Relaxed structures from a DFT study of In on Ga's site at the threading screw (c-type) dislocation in GaN (P63mc)

They can include metastable forms and reference structures, such as a clean host or a free molecule. Learned potentials proposed many of the starting structures, and made any amorphous part.

The defect in the dipole's cell (Ga335InN336, charge -2), relaxed in r2SCAN:
672
Lattice="17.5781 -19.2567 2.5678 20.6375 19.2567 -2.5087 0 0 10.3674" pbc="T T T"
N 15.386 13.287 -1.412
N 16.97 10.526 -1.349
N 23.314 10.565 -1.298
N 24.895 13.336 -1.288
N 20.145 10.544 -1.246
N 18.56 13.297 -1.203
N 21.727 13.321 -1.164
N 20.125 16.078 -0.959
N 23.295 16.095 -0.993
Ga 13.75 8.695 -0.926
Ga 26.51 8.751 -0.869
Ga 15.348 11.446 -0.814
Ga 15.343 5.947 -0.661
Ga 24.915 5.993 -0.662
Ga 16.942 8.698 -0.689
Ga 23.327 8.73 -0.659
Ga 24.921 11.486 -0.724
Ga 20.137 8.712 -0.597
Ga 18.54 11.449 -0.627
Ga 21.731 11.469 -0.597
Ga 16.944 14.193 -0.596
Ga 18.541 5.961 -0.508
Ga 21.731 5.976 -0.506
Ga 20.129 14.21 -0.469
Ga 23.321 14.226 -0.509
N 4.246 3.241 -0.252
Ga 16.953 3.212 -0.326
Ga 20.143 3.224 -0.274
Ga 23.323 3.243 -0.336
Ga 18.519 16.952 -0.26
Ga 21.704 16.966 -0.231
Ga 12.197 0.465 0.025
Ga 15.384 0.469 -0.004
Ga 18.567 0.471 0.008
Ga 21.736 0.483 0.016
Ga 24.878 0.515 -0.011
N 7.49 3.229 0.054
N 32.844 3.231 0.081
N 9.261 0.388 0.234
Ga 2.63 2.289 0.232
Ga 17.009 -2.281 0.327
Ga 23.383 -2.264 0.376
Ga 5.824 2.287 0.352
Ga 34.473 2.256 0.399
Ga 13.826 -2.279 0.488
N 9.049 5.947 0.496
N 31.234 5.973 0.509
Ga 26.564 -2.244 0.594
Ga 31.258 2.218 0.637
N 29.582 3.215 0.708
N 10.617 8.694 0.686
Ga 24.98 -5.02 0.772
N 8.947 -3.139 0.782
N 10.735 3.214 0.8
N 29.658 8.738 0.758
N 7.43 -5.915 0.928
Ga 12.245 -5.015 0.917
Ga 10.634 -2.238 0.943
Ga 9.048 2.385 0.865
Ga 7.391 5.029 0.869
Ga 32.879 5.029 0.888
N 12.221 5.94 0.965
N 28.064 5.974 0.967
N 13.793 8.687 1.03
Ga 26.566 -7.791 1.068
N 31.391 -3.183 1.111
Ga 8.983 7.774 1.143
N 26.484 8.739 1.085
N 15.394 11.422 1.138
Ga 10.651 -7.759 1.156
Ga 28.148 -5.017 1.163
N 24.9 11.5 1.23
N 5.813 -3.159 1.318
N 15.372 5.915 1.295
N 24.903 5.957 1.293
N 16.967 8.677 1.265
N 23.315 8.72 1.295
N 18.563 11.442 1.325
Ga 29.741 -7.794 1.43
Ga 9.063 -4.977 1.372
N 13.802 3.134 1.437
N 26.496 3.172 1.359
Ga 10.581 5.022 1.385
Ga 29.716 5.022 1.361
N 18.553 5.928 1.446
N 21.731 5.944 1.449
N 20.143 8.697 1.356
N 21.729 11.476 1.356
N 16.998 14.18 1.355
N 23.312 14.254 1.445
Ga 7.476 -7.76 1.511
N 34.547 -3.197 1.482
Ga 29.723 -2.233 1.491
Ga 12.162 7.781 1.528
N 20.146 14.23 1.484
N 16.973 3.163 1.631
N 23.332 3.182 1.621
Ga 28.115 7.81 1.571
Ga 13.756 10.528 1.633
Ga 31.332 -5.04 1.662
N 7.162 -0.369 1.666
N 28.216 0.35 1.709
N 20.153 3.177 1.682
Ga 26.523 10.571 1.729
N 18.558 16.988 1.694
N 21.72 17.003 1.723
Ga 5.876 -5.025 1.79
N 1.028 -0.409 1.849
N 4.165 -0.388 1.806
N 32.925 -0.407 1.802
Ga 26.532 5.052 1.836
Ga 15.347 7.777 1.833
Ga 15.374 13.243 1.817
Ga 7.397 -2.25 1.893
N 36.082 -0.416 1.903
Ga 28.143 2.294 1.865
Ga 13.75 5.024 1.865
Ga 24.932 7.81 1.861
Ga 16.954 10.517 1.882
Ga 23.336 10.559 1.932
Ga 24.93 13.321 1.941
N 29.491 -0.321 2.029
N 12.25 0.285 1.981
N 15.413 0.394 1.952
N 18.587 0.418 1.963
N 21.77 0.425 1.972
N 24.967 0.411 1.95
Ga 18.546 7.785 1.995
Ga 21.742 7.8 2.006
Ga 20.147 10.535 1.985
Ga 18.557 13.264 2.027
Ga 32.926 -2.315 2.103
Ga 12.229 2.218 2.054
Ga 16.95 5.039 2.096
Ga 23.341 5.057 2.093
Ga 21.738 13.3 2.065
Ga 4.248 -2.276 2.188
N 2.617 2.353 2.188
Ga 20.147 5.048 2.165
Ga 23.324 16.059 2.235
N 15.404 -16.024 2.31
N 18.612 -16.02 2.252
N 17.017 -2.335 2.282
N 20.207 -2.326 2.262
N 23.406 -2.326 2.335
Ga 8.806 0.347 2.31
Ga 15.381 2.288 2.318
Ga 24.946 2.311 2.288
N 5.801 2.382 2.301
Ga 20.133 16.04 2.269
N 13.838 -2.361 2.439
Ga 18.565 2.299 2.399
Ga 21.754 2.308 2.399
N 34.452 2.345 2.358
N 17.003 -13.285 2.513
N 20.211 -13.283 2.513
N 18.614 -5.068 2.488
N 21.809 -5.065 2.531
N 18.609 -10.546 2.612
N 17.014 -7.807 2.638
N 20.212 -7.806 2.618
N 15.421 -5.077 2.591
N 26.634 -2.359 2.571
Ga 2.6 0.463 2.588
Ga 5.717 0.476 2.585
Ga 31.373 0.455 2.639
N 13.802 -13.274 2.682
N 23.422 -13.292 2.689
N 15.409 -10.542 2.699
N 21.813 -10.548 2.684
N 25.003 -5.061 2.727
Ga 17.005 -0.452 2.703
Ga 20.182 -0.445 2.704
Ga 23.37 -0.434 2.726
Ga 26.574 -0.442 2.738
Ga 34.486 0.437 2.661
Ga 37.656 0.453 2.659
N 31.244 2.358 2.671
Ga 17.015 -16.974 2.801
N 13.815 -7.809 2.808
N 23.41 -7.806 2.75
Ga 13.845 -0.459 2.758
N 8.959 2.271 2.821
N 7.419 5.06 2.822
N 32.848 5.085 2.836
N 25.011 -10.559 2.91
N 12.203 -10.529 2.932
N 12.234 -5.086 2.869
N 10.68 -2.42 2.903
N 26.594 -7.82 3.024
Ga 18.616 -3.199 2.981
Ga 21.802 -3.19 3.012
Ga 4.198 3.212 2.976
Ga 15.418 -14.229 3.141
Ga 18.605 -14.222 3.065
Ga 21.79 -14.222 3.147
N 10.611 -7.765 3.113
N 28.183 -5.111 3.117
Ga 15.445 -3.207 3.073
Ga 10.718 -0.533 3.111
N 9.028 7.764 3.101
Ga 17.016 -11.47 3.247
Ga 20.2 -11.466 3.243
Ga 17.029 -5.957 3.21
Ga 20.208 -5.951 3.183
Ga 24.996 -3.174 3.176
Ga 32.856 3.189 3.243
Ga 18.614 -8.711 3.262
Ga 21.795 -8.709 3.322
Ga 23.387 -5.946 3.305
N 9.011 -4.988 3.332
Ga 7.374 3.179 3.268
N 10.626 4.972 3.346
N 29.646 5.013 3.319
Ga 13.832 -11.461 3.409
Ga 23.381 -11.472 3.4
Ga 15.433 -8.713 3.354
N 29.784 -7.817 3.386
Ga 13.854 -5.969 3.394
Ga 12.303 -3.236 3.372
N 29.887 -2.583 3.409
Ga 24.969 -8.722 3.532
N 7.434 -7.749 3.468
N 12.204 7.748 3.487
N 28.071 7.797 3.524
Ga 12.24 -8.699 3.587
Ga 26.545 -5.974 3.592
N 31.418 -5.117 3.608
N 13.791 10.519 3.589
Ga 10.652 -11.465 3.707
Ga 10.656 -5.929 3.738
N 5.846 -4.977 3.748
Ga 28.163 -3.282 3.676
Ga 8.978 5.923 3.721
Ga 31.289 5.944 3.739
N 26.49 10.568 3.683
N 27.978 2.239 3.821
N 13.797 4.984 3.822
N 26.467 5.037 3.789
N 15.378 7.758 3.789
N 24.899 7.801 3.814
N 16.971 10.524 3.836
N 15.384 13.285 3.771
Ga 9.065 -8.69 3.918
Ga 28.148 -8.722 3.857
N 7.429 -2.169 3.851
Ga 29.677 3.158 3.926
N 18.557 7.774 3.948
Ga 10.572 8.694 3.914
N 20.149 10.54 3.938
N 23.318 10.56 3.885
N 24.899 13.33 3.896
Ga 29.748 -5.981 4.009
Ga 9.08 -3.161 3.986
N 33.03 -2.363 4.037
N 12.243 2.176 3.998
Ga 10.565 3.138 3.995
N 23.309 5.038 4.045
N 21.731 7.79 3.958
Ga 29.703 8.723 3.985
N 18.565 13.287 3.981
N 21.73 13.318 4.019
N 4.257 -2.231 4.144
Ga 29.693 -0.8 4.066
N 16.968 5.01 4.05
N 20.142 5.025 4.118
Ga 7.479 -5.926 4.155
N 24.878 2.281 4.238
Ga 12.153 5.929 4.193
Ga 28.116 5.962 4.181
N 20.129 16.075 4.224
N 23.298 16.092 4.191
Ga 31.388 -3.312 4.348
N 15.385 2.246 4.272
Ga 13.75 8.693 4.258
Ga 26.524 8.729 4.311
N 18.56 2.265 4.352
N 21.729 2.275 4.352
Ga 15.347 11.444 4.369
Ga 5.896 -3.173 4.543
N 31.307 0.075 4.477
N 2.647 0.504 4.54
N 5.849 0.537 4.517
Ga 15.344 5.946 4.522
Ga 24.929 5.982 4.521
Ga 16.942 8.696 4.495
Ga 23.333 8.725 4.524
Ga 24.927 11.478 4.458
N 34.504 0.494 4.607
N 37.679 0.495 4.612
Ga 26.522 3.243 4.584
Ga 20.14 8.709 4.587
Ga 18.543 11.443 4.558
Ga 21.735 11.466 4.586
Ga 16.949 14.175 4.593
Ga 34.551 -3.279 4.714
N 13.777 -0.508 4.714
N 16.976 -0.49 4.657
N 20.154 -0.483 4.657
N 23.303 -0.482 4.677
N 26.378 -0.498 4.69
Ga 13.743 3.198 4.66
Ga 18.542 5.96 4.675
Ga 21.736 5.974 4.678
Ga 20.132 14.206 4.714
Ga 23.323 14.222 4.674
N 17.005 -16.914 4.76
Ga 23.33 3.24 4.846
N 18.599 -3.225 4.935
Ga 7.505 -0.403 4.904
Ga 28.014 0.476 4.904
N 4.244 3.242 4.933
Ga 16.953 3.212 4.858
Ga 20.145 3.224 4.909
Ga 18.522 16.95 4.917
N 18.603 -14.173 5.019
N 15.394 -3.23 5.029
N 21.8 -3.225 4.968
Ga 32.937 -0.587 4.996
Ga 4.257 -0.447 5.039
Ga 21.707 16.964 4.952
N 15.406 -14.179 5.097
N 21.799 -14.166 5.1
N 20.211 -5.964 5.137
N 25.006 -3.227 5.137
Ga 1.056 -0.459 5.077
Ga 36.082 -0.469 5.129
N 10.463 -0.405 5.091
N 17.007 -11.439 5.201
N 20.207 -11.438 5.196
N 18.61 -8.702 5.215
N 17.007 -5.963 5.164
Ga 12.197 0.464 5.208
Ga 15.383 0.468 5.179
Ga 18.566 0.471 5.191
Ga 21.735 0.483 5.198
Ga 24.875 0.51 5.17
N 7.489 3.23 5.238
N 32.823 3.317 5.214
N 15.407 -8.698 5.307
N 21.813 -8.706 5.276
N 13.797 -5.958 5.35
N 23.415 -5.968 5.261
N 12.167 -3.202 5.334
N 23.407 -11.451 5.354
N 13.806 -11.433 5.361
N 9.261 0.388 5.418
Ga 2.627 2.289 5.415
Ga 15.41 -16.063 5.548
Ga 18.596 -16.051 5.481
N 12.2 -8.694 5.543
N 25.01 -8.725 5.488
Ga 17.008 -2.282 5.511
Ga 20.195 -2.277 5.489
Ga 5.823 2.287 5.535
N 26.609 -5.975 5.551
N 28.221 -3.208 5.637
Ga 23.381 -2.265 5.56
Ga 34.42 2.271 5.574
Ga 17.009 -13.302 5.742
Ga 20.192 -13.296 5.742
N 10.608 -11.458 5.665
N 10.592 -5.929 5.697
Ga 18.612 -5.032 5.718
Ga 13.826 -2.28 5.671
N 9.049 5.949 5.68
N 31.223 5.997 5.702
Ga 18.607 -10.543 5.842
N 28.195 -8.736 5.815
Ga 20.205 -7.787 5.848
Ga 15.428 -5.034 5.822
Ga 21.798 -5.029 5.76
Ga 26.558 -2.244 5.778
Ga 13.831 -13.297 5.901
Ga 23.374 -13.304 5.916
Ga 15.425 -10.541 5.927
Ga 21.792 -10.544 5.913
N 9.021 -8.693 5.874
Ga 17.021 -7.787 5.868
N 29.51 3.3 5.883
N 10.618 8.699 5.871
N 29.65 8.75 5.942
Ga 13.834 -7.786 6.038
Ga 23.389 -7.788 5.98
N 29.787 -5.97 5.968
Ga 24.978 -5.022 5.956
N 8.947 -3.142 5.965
Ga 9.047 2.386 6.049
N 10.735 3.215 5.984
Ga 24.976 -10.558 6.14
N 7.431 -5.921 6.111
Ga 12.244 -5.017 6.101
Ga 10.633 -2.239 6.127
Ga 31.259 2.555 6.08
Ga 7.392 5.031 6.052
Ga 32.895 5.091 6.077
N 12.221 5.942 6.149
N 28.028 6.011 6.133
Ga 12.238 -10.54 6.158
N 13.792 8.691 6.213
Ga 10.65 -7.765 6.339
Ga 26.564 -7.793 6.254
Ga 28.144 -5.019 6.349
N 31.365 -3.182 6.29
Ga 8.985 7.777 6.327
N 26.471 8.753 6.264
N 15.393 11.431 6.322
N 16.965 8.681 6.448
N 24.895 11.505 6.413
N 5.815 -3.162 6.502
N 26.476 3.188 6.542
N 15.371 5.917 6.479
N 24.893 5.964 6.476
N 20.139 8.701 6.539
N 23.31 8.724 6.478
N 18.558 11.452 6.51
N 21.726 11.479 6.539
N 16.985 14.207 6.546
Ga 29.739 -7.798 6.614
Ga 9.063 -4.98 6.555
N 13.801 3.135 6.62
Ga 10.581 5.023 6.569
Ga 29.672 5.094 6.557
N 18.551 5.93 6.63
N 21.726 5.948 6.632
N 23.309 14.255 6.628
Ga 7.478 -7.766 6.694
N 34.557 -3.227 6.671
Ga 29.699 -2.228 6.684
Ga 12.163 7.784 6.712
N 20.143 14.232 6.667
Ga 31.326 -5.043 6.834
N 7.163 -0.37 6.849
N 16.972 3.164 6.815
N 23.323 3.188 6.802
Ga 28.099 7.833 6.753
Ga 13.757 10.532 6.817
N 33.053 -0.5 6.941
N 28.134 0.362 6.883
N 20.15 3.179 6.865
Ga 26.517 10.58 6.912
N 18.559 16.99 6.872
N 21.718 17.002 6.907
Ga 5.877 -5.028 6.973
N 1.037 -0.41 7.032
N 4.168 -0.389 6.989
Ga 13.75 5.025 7.048
Ga 26.521 5.066 7.021
Ga 15.346 7.779 7.017
Ga 24.927 7.816 7.044
Ga 15.371 13.251 7.003
Ga 7.397 -2.251 7.076
N 36.107 -0.415 7.085
N 15.412 0.395 7.135
N 18.584 0.419 7.147
N 24.942 0.421 7.133
Ga 28.114 2.31 7.053
Ga 16.951 10.521 7.066
Ga 23.333 10.562 7.115
Ga 24.927 13.324 7.124
N 12.25 0.286 7.165
N 21.762 0.427 7.155
Ga 12.229 2.219 7.237
Ga 18.544 7.787 7.178
Ga 21.738 7.803 7.189
Ga 20.143 10.541 7.169
Ga 18.548 13.278 7.212
Ga 21.735 13.301 7.249
Ga 32.934 -2.353 7.29
N 29.333 -0.373 7.259
Ga 16.948 5.04 7.28
Ga 20.144 5.05 7.349
Ga 23.335 5.062 7.276
N 18.605 -16.021 7.437
Ga 4.25 -2.278 7.372
N 20.207 -2.325 7.445
N 2.616 2.353 7.372
Ga 23.322 16.06 7.418
N 15.386 -16.025 7.506
N 17.017 -2.335 7.466
N 23.407 -2.323 7.519
Ga 8.806 0.347 7.493
Ga 15.38 2.288 7.502
Ga 24.933 2.319 7.47
N 5.801 2.381 7.485
N 34.413 2.35 7.541
Ga 20.13 16.04 7.452
N 13.838 -2.36 7.623
In 31.32 0.565 7.577
Ga 18.563 2.3 7.582
Ga 21.749 2.31 7.582
N 17.003 -13.284 7.696
N 20.211 -13.283 7.697
N 18.616 -5.067 7.671
N 21.812 -5.064 7.715
N 18.61 -10.545 7.796
N 17.016 -7.804 7.821
N 20.214 -7.805 7.802
N 15.421 -5.076 7.775
N 26.638 -2.341 7.758
Ga 34.509 0.427 7.841
Ga 2.605 0.463 7.771
Ga 5.718 0.476 7.768
Ga 37.668 0.452 7.844
N 23.422 -13.29 7.873
N 13.812 -13.248 7.856
N 15.414 -10.533 7.88
N 21.814 -10.546 7.868
N 23.413 -7.803 7.934
N 25.009 -5.055 7.912
Ga 13.844 -0.458 7.942
Ga 17.003 -0.451 7.887
Ga 20.178 -0.444 7.887
Ga 23.358 -0.432 7.91
Ga 26.539 -0.427 7.917
Ga 17.004 -16.974 7.987
N 13.816 -7.806 7.991
N 8.959 2.271 8.004
N 7.42 5.06 8.006
N 32.872 5.144 8.03
N 25.014 -10.553 8.095
N 12.202 -10.52 8.114
N 12.234 -5.084 8.053
N 10.68 -2.419 8.086
N 31.15 2.718 8.061
Ga 18.605 -14.221 8.248
N 26.602 -7.803 8.21
Ga 18.617 -3.198 8.164
Ga 21.803 -3.19 8.195
Ga 4.198 3.213 8.159
Ga 15.415 -14.223 8.323
Ga 21.791 -14.221 8.331
N 10.61 -7.76 8.296
N 28.205 -5.064 8.309
Ga 15.445 -3.206 8.256
Ga 10.718 -0.532 8.294
N 9.03 7.765 8.285
Ga 17.017 -11.468 8.431
Ga 20.201 -11.466 8.426
Ga 18.616 -8.71 8.445
Ga 17.031 -5.955 8.394
Ga 20.21 -5.95 8.367
Ga 25.003 -3.169 8.359
Ga 15.436 -8.707 8.537
Ga 21.798 -8.707 8.506
Ga 23.392 -5.943 8.489
N 9.01 -4.985 8.516
Ga 7.374 3.179 8.451
Ga 32.888 3.27 8.506
N 10.626 4.973 8.53
N 29.586 5.137 8.509
Ga 23.383 -11.469 8.584
Ga 13.838 -11.442 8.591
N 29.786 -7.806 8.571
Ga 13.855 -5.966 8.577
Ga 12.303 -3.234 8.555
N 29.953 -2.466 8.647
Ga 24.975 -8.713 8.715
N 7.43 -7.744 8.651
N 12.205 7.749 8.67
N 28.051 7.841 8.709
Ga 12.24 -8.692 8.77
Ga 26.561 -5.951 8.775
N 31.421 -5.097 8.786
N 13.793 10.521 8.772
Ga 10.648 -11.442 8.894
Ga 10.656 -5.925 8.921
N 5.844 -4.975 8.931
Ga 28.208 -3.224 8.866
Ga 8.978 5.924 8.905
Ga 31.283 5.971 8.918
N 26.482 10.585 8.867
Ga 28.151 -8.716 9.041
N 7.429 -2.168 9.035
N 27.964 2.286 9.002
N 13.797 4.984 9.006
N 26.453 5.059 8.978
N 15.378 7.759 8.972
N 24.892 7.812 8.999
Ga 9.062 -8.681 9.102
Ga 29.609 3.306 9.135
N 18.555 7.775 9.131
N 21.727 7.793 9.142
Ga 10.572 8.696 9.098
Ga 29.754 -5.97 9.195
Ga 9.08 -3.16 9.17
N 33.003 -2.283 9.244
N 12.243 2.177 9.182
Ga 10.565 3.139 9.179
N 16.967 5.01 9.234
N 23.302 5.041 9.229
Ga 29.699 8.737 9.169
Ga 7.477 -5.922 9.339
N 4.256 -2.23 9.327
Ga 29.746 -0.683 9.336
N 20.139 5.026 9.302
N 24.869 2.286 9.422
Ga 12.153 5.93 9.377
Ga 28.082 6.021 9.381
Ga 31.406 -3.307 9.549
N 15.384 2.247 9.455
N 18.559 2.265 9.536
N 21.725 2.276 9.535
Ga 5.896 -3.172 9.727
N 2.648 0.503 9.724
N 5.849 0.536 9.701
N 16.977 -0.489 9.841
N 20.155 -0.482 9.841
N 31.315 0.432 9.827
N 34.517 0.488 9.796
N 37.683 0.493 9.798
Ga 13.743 3.198 9.843
Ga 26.501 3.261 9.768
N 17.001 -16.913 9.944
Ga 34.533 -3.238 9.899
N 13.777 -0.507 9.897
N 23.308 -0.48 9.863
N 26.394 -0.48 9.874
N 18.6 -3.224 10.119
Ga 7.505 -0.403 10.088
Ga 28.002 0.523 10.098
N 18.605 -14.172 10.202
N 15.395 -3.228 10.212
N 21.802 -3.223 10.151
Ga 32.9 -0.497 10.209
Ga 4.258 -0.447 10.223
N 15.406 -14.173 10.279
N 21.799 -14.166 10.284
N 17.009 -5.96 10.347
N 20.212 -5.963 10.321
N 25.011 -3.222 10.319
Ga 1.058 -0.461 10.262
Ga 36.09 -0.478 10.313
N 10.463 -0.404 10.275
N 17.008 -11.437 10.385
N 20.209 -11.437 10.379
N 18.611 -8.7 10.399
N 23.417 -5.966 10.445
N 23.409 -11.451 10.538
N 13.815 -11.41 10.545
N 15.411 -8.689 10.491
N 21.814 -8.705 10.46
N 13.798 -5.954 10.533
N 12.168 -3.2 10.518
Ga 15.401 -16.062 10.718
Ga 18.595 -16.049 10.664
N 12.202 -8.685 10.726
N 25.012 -8.723 10.671
N 26.614 -5.969 10.732
Ga 20.196 -2.277 10.673
N 10.608 -11.431 10.85
N 28.237 -3.195 10.819
Ga 17.012 -13.301 10.925
Ga 20.193 -13.296 10.926
N 10.592 -5.924 10.88
Ga 18.614 -5.03 10.902
Ga 21.799 -5.028 10.943
Ga 18.609 -10.542 11.026
N 28.198 -8.733 10.998
Ga 20.206 -7.786 11.032
Ga 15.429 -5.032 11.005
Ga 13.852 -13.265 11.095
Ga 23.375 -13.304 11.099
Ga 15.433 -10.53 11.113
Ga 21.793 -10.543 11.097
N 9.019 -8.681 11.058
Ga 17.024 -7.783 11.053
Ga 13.836 -7.781 11.222
Ga 23.39 -7.787 11.163
N 29.795 -5.964 11.151
Ga 24.977 -10.557 11.322
Ga 12.241 -10.528 11.343
